Relaxed structures: F-43m CdS(100) on Pa-3 RuSe2(100)

2 cells of CdS(100) on 1 of RuSe2(100), with [001] along [010]; the film is strained by +1.6% and +1.6% in the plane and −2.6% along its normal. The learned potential PET-MAD placed the film on the substrate, for up to three pairs of terminations. DFT then relaxed up to 6 Å on each side of the interface, with the rest of the substrate held and the rest of the film rigid, and the same atoms of each slab alone.

The interface (16 Cd, 16 Ru, 16 S and 32 Se atoms), relaxed in r2SCAN+rVV10:
80
Lattice="5.9569 0 0 0 5.9569 0 0 0 57.6" pbc="T T F"
Se 5.226 0.703 6.639
Se 3.707 3.687 6.636
Ru 5.888 2.888 7.459
Ru 3.046 5.866 7.461
Se 2.259 2.216 7.969
Se 0.719 5.192 7.97
Se 5.238 2.257 9.605
Se 3.7 5.235 9.605
Ru 0.002 0.006 10.299
Ru 2.982 2.984 10.299
Se 2.253 0.734 11.017
Se 0.727 3.71 11.015
Se 5.243 0.714 12.57
Se 3.692 3.692 12.57
Ru 2.978 0 13.284
Ru 0 2.978 13.284
Se 2.264 2.264 13.998
Se 0.714 5.243 13.998
Se 5.243 2.264 15.548
Se 3.692 5.243 15.548
Ru 0 0 16.262
Ru 2.978 2.978 16.262
Se 2.264 0.714 16.976
Se 0.714 3.692 16.976
Se 5.243 0.714 18.527
Se 3.692 3.692 18.527
Ru 2.978 0 19.241
Ru 0 2.978 19.241
Se 2.264 2.264 19.954
Se 0.714 5.243 19.954
Se 5.243 2.264 21.505
Se 3.692 5.243 21.505
Ru 0 0 22.219
Ru 2.978 2.978 22.219
Se 2.264 0.714 22.933
Se 0.714 3.692 22.933
Se 5.236 0.715 24.473
Se 3.69 3.7 24.479
Ru 2.979 0.002 25.201
Ru 5.946 2.982 25.177
Se 2.263 2.258 25.913
Se 0.704 5.252 25.916
Se 5.202 2.225 27.416
Se 3.686 5.224 27.511
Ru 2.889 2.926 28.145
Ru 0.041 5.888 28.158
Se 0.638 3.66 28.797
Se 2.276 0.696 28.869
Cd 4.675 2.34 30.364
S 5.807 0.273 30.711
S 2.747 3.687 30.804
Cd 1.502 1.809 32.003
Cd 4.394 4.91 32.328
S 2.856 0.432 33.642
S 5.921 3.299 33.573
Cd 4.381 1.875 35.03
Cd 1.402 4.854 35.03
S 5.87 0.386 36.457
S 2.891 3.365 36.457
Cd 1.402 1.875 37.883
Cd 4.381 4.854 37.883
S 2.891 0.386 39.31
S 5.87 3.365 39.31
Cd 4.381 1.875 40.737
Cd 1.402 4.854 40.737
S 5.87 0.386 42.164
S 2.891 3.365 42.164
Cd 1.402 1.875 43.591
Cd 4.381 4.854 43.591
S 2.891 0.386 45.018
S 5.87 3.365 45.018
Cd 4.381 1.875 46.445
Cd 1.402 4.854 46.445
S 5.881 0.38 47.857
S 2.885 3.376 47.856
Cd 1.4 1.884 49.307
Cd 4.38 4.858 49.307
S 3.054 0.556 50.754
S 5.718 3.218 50.761
Cd 1.409 4.865 50.935

The strained slab of F-43m CdS(100) alone (16 Cd and 16 S atoms), relaxed in r2SCAN+rVV10:
32
Lattice="5.9569 0 0 0 5.9569 0 0 0 33.6" pbc="T T F"
Cd 4.357 1.891 6.606
S 0.05 0.245 6.773
S 2.714 3.541 6.778
Cd 1.38 1.892 8.226
Cd 4.361 4.873 8.228
S 2.88 0.415 9.678
S 5.841 3.376 9.678
Cd 4.36 1.896 11.089
Cd 1.381 4.874 11.089
S 5.849 0.406 12.516
S 2.871 3.385 12.516
Cd 1.381 1.896 13.943
Cd 4.36 4.874 13.943
S 2.871 0.406 15.37
S 5.849 3.385 15.37
Cd 4.36 1.896 16.797
Cd 1.381 4.874 16.797
S 5.849 0.406 18.224
S 2.871 3.385 18.224
Cd 1.381 1.896 19.65
Cd 4.36 4.874 19.65
S 2.871 0.406 21.077
S 5.849 3.385 21.077
Cd 4.36 1.896 22.504
Cd 1.381 4.874 22.504
S 5.86 0.4 23.916
S 2.865 3.396 23.915
Cd 1.379 1.904 25.366
Cd 4.359 4.878 25.366
S 3.034 0.576 26.813
S 5.697 3.238 26.821
Cd 1.388 4.886 26.994

The interface (16 Cd, 16 Ru, 16 S and 32 Se atoms), relaxed in r2SCAN+rVV10:
80
Lattice="5.9569 0 0 0 5.9569 0 0 0 60.48" pbc="T T F"
Se 5.226 0.703 7.036
Se 3.707 3.687 7.034
Ru 5.888 2.888 7.856
Ru 3.046 5.866 7.858
Se 2.259 2.216 8.367
Se 0.719 5.192 8.368
Se 5.238 2.257 10.002
Se 3.7 5.235 10.003
Ru 0.002 0.006 10.697
Ru 2.982 2.984 10.696
Se 2.253 0.734 11.414
Se 0.727 3.71 11.413
Se 5.243 0.714 12.968
Se 3.692 3.692 12.968
Ru 2.978 0 13.682
Ru 0 2.978 13.682
Se 2.264 2.264 14.395
Se 0.714 5.243 14.395
Se 5.243 2.264 15.946
Se 3.692 5.243 15.946
Ru 0 0 16.66
Ru 2.978 2.978 16.66
Se 2.264 0.714 17.374
Se 0.714 3.692 17.374
Se 5.243 0.714 18.925
Se 3.692 3.692 18.925
Ru 2.978 0 19.638
Ru 0 2.978 19.638
Se 2.264 2.264 20.352
Se 0.714 5.243 20.352
Se 5.243 2.264 21.903
Se 3.692 5.243 21.903
Ru 0 0 22.617
Ru 2.978 2.978 22.617
Se 2.264 0.714 23.331
Se 0.714 3.692 23.331
Se 5.243 0.707 24.877
Se 3.699 3.695 24.872
Ru 0.003 2.978 25.604
Ru 2.977 5.951 25.593
Se 2.254 2.249 26.294
Se 0.708 5.242 26.304
Se 5.218 2.223 27.864
Se 3.671 5.21 27.888
Ru 2.933 2.911 28.46
Ru 5.937 5.929 28.522
Se 2.198 0.719 29.224
Se 0.732 3.713 29.268
S 5.388 0.442 30.798
Cd 5.905 2.696 31.737
Cd 3.174 0.057 31.827
S 4.493 4.167 33.213
S 1.611 1.331 33.285
Cd 0.131 5.646 34.607
Cd 3.136 2.701 34.739
S 4.607 1.201 36.095
S 1.629 4.179 36.095
Cd 0.139 2.69 37.521
Cd 3.118 5.669 37.521
S 1.629 1.201 38.948
S 4.607 4.179 38.948
Cd 3.118 2.69 40.375
Cd 0.139 5.669 40.375
S 4.607 1.201 41.802
S 1.629 4.179 41.802
Cd 0.139 2.69 43.229
Cd 3.118 5.669 43.229
S 1.629 1.201 44.656
S 4.607 4.179 44.656
Cd 3.118 2.69 46.083
Cd 0.139 5.669 46.083
S 4.607 1.201 47.509
S 1.629 4.179 47.509
Cd 0.12 2.675 48.931
Cd 3.127 5.687 48.919
S 1.645 1.214 50.361
S 4.612 4.199 50.358
Cd 2.8 3.065 51.722
Cd 0.503 5.356 51.717
S 1.532 4.094 53.457

The strained slab of F-43m CdS(100) alone (16 Cd and 16 S atoms), relaxed in r2SCAN+rVV10:
32
Lattice="5.9569 0 0 0 5.9569 0 0 0 38.4" pbc="T T F"
S 4.717 1.095 7.547
Cd 3.446 0.071 9.28
Cd 5.744 2.36 9.284
S 1.635 1.207 10.643
S 4.604 4.177 10.637
Cd 3.119 2.695 12.082
Cd 0.168 5.637 12.068
S 4.622 1.192 13.491
S 1.643 4.17 13.491
Cd 0.154 2.681 14.918
Cd 3.133 5.659 14.918
S 1.643 1.192 16.344
S 4.622 4.17 16.344
Cd 3.133 2.681 17.771
Cd 0.154 5.659 17.771
S 4.622 1.192 19.198
S 1.643 4.17 19.198
Cd 0.154 2.681 20.625
Cd 3.133 5.659 20.625
S 1.643 1.192 22.052
S 4.622 4.17 22.052
Cd 3.133 2.681 23.479
Cd 0.154 5.659 23.479
S 4.622 1.192 24.905
S 1.643 4.17 24.905
Cd 0.135 2.666 26.327
Cd 3.142 5.678 26.315
S 1.66 1.205 27.757
S 4.627 4.189 27.754
Cd 2.814 3.056 29.118
Cd 0.517 5.346 29.113
S 1.547 4.085 30.853
